Relaxed structures: Fm-3m Pb(100) on I4/mmm WSi2(001)

4 cells of Pb(100) on 5 of WSi2(001), with [01-1] along [120]; the film is strained by +2.1% and +2.1% in the plane and −3.7% along its normal. The learned potential PET-MAD placed the film on the substrate, for up to three pairs of terminations. DFT then relaxed up to 6 Å on each side of the interface, with the rest of the substrate held and the rest of the film rigid, and the same atoms of each slab alone.

The interface (Pb20Si30W15), relaxed in r2SCAN+rVV10:
65
Lattice="3.2036 6.4072 0 -6.4072 3.2036 0 0 0 35.84" pbc="T T F"
Si -1.596 1.6 6.74
Si -4.8 4.804 6.74
Si -1.596 4.804 6.74
Si 1.607 4.804 6.74
Si -1.596 8.007 6.74
W -6.405 3.203 8.017
W -3.201 3.203 8.017
W 0.003 3.203 8.017
W -3.201 6.407 8.017
W 0.003 6.407 8.017
Si -1.598 1.6 9.268
Si -4.802 4.804 9.268
Si -1.598 4.804 9.268
Si 1.605 4.804 9.268
Si -1.598 8.007 9.268
Si -6.406 3.203 10.573
Si -3.202 3.203 10.573
Si 0.001 3.203 10.573
Si -3.202 6.406 10.573
Si 0.001 6.406 10.573
W -1.602 1.602 11.863
W -4.805 4.805 11.863
W -1.602 4.805 11.863
W 1.602 4.805 11.863
W -1.602 8.009 11.863
Si -0.003 0.001 13.157
Si -3.203 3.204 13.16
Si 0.004 3.203 13.157
Si -3.201 6.405 13.155
Si -0.002 6.409 13.155
Si -1.595 1.607 14.473
Si -4.811 4.803 14.474
Si -1.6 4.801 14.469
Si 1.603 4.807 14.463
Si -1.602 8.015 14.467
W -3.204 3.206 15.747
W -3.205 6.4 15.716
W 0.003 6.416 15.718
W -0.003 0.007 15.777
W 0.006 3.199 15.779
Si -1.592 1.625 17.03
Si -4.812 4.79 17.038
Si 1.605 4.805 16.981
Si -1.567 4.855 17.007
Si -1.639 7.959 17
Pb 0.286 3.459 19.081
Pb 2.912 6.184 19.068
Pb -3.082 4.922 19.333
Pb -0.118 7.924 19.31
Pb -0.07 5.699 21.881
Pb -3.25 7.202 21.885
Pb -1.615 2.467 22.013
Pb -4.913 4.046 22.012
Pb 0.737 3.257 24.36
Pb -2.467 4.858 24.36
Pb 2.339 6.46 24.36
Pb -0.865 8.062 24.36
Pb -1.669 2.457 26.842
Pb -4.873 4.059 26.842
Pb -0.068 5.66 26.842
Pb -3.271 7.262 26.842
Pb 0.737 3.255 29.128
Pb -2.466 4.857 29.128
Pb 2.339 6.459 29.128
Pb -0.864 8.06 29.128

The strained slab of Fm-3m Pb(100) alone (Pb20), relaxed in r2SCAN+rVV10:
20
Lattice="3.2036 6.4072 0 -6.4072 3.2036 0 0 0 23.04" pbc="T T F"
Pb 0.773 3.036 6.56
Pb -2.746 4.805 6.577
Pb 2.443 6.637 6.602
Pb -0.878 8.306 6.615
Pb -0.083 5.683 8.728
Pb -3.299 7.269 8.898
Pb -1.679 2.442 9.04
Pb -4.857 4.082 9.206
Pb 0.735 3.255 11.507
Pb -2.469 4.856 11.507
Pb 2.336 6.458 11.507
Pb -0.867 8.06 11.507
Pb -1.672 2.455 13.989
Pb -4.875 4.057 13.989
Pb -0.07 5.658 13.989
Pb -3.274 7.26 13.989
Pb 0.735 3.253 16.276
Pb -2.469 4.855 16.276
Pb 2.337 6.457 16.276
Pb -0.867 8.058 16.276
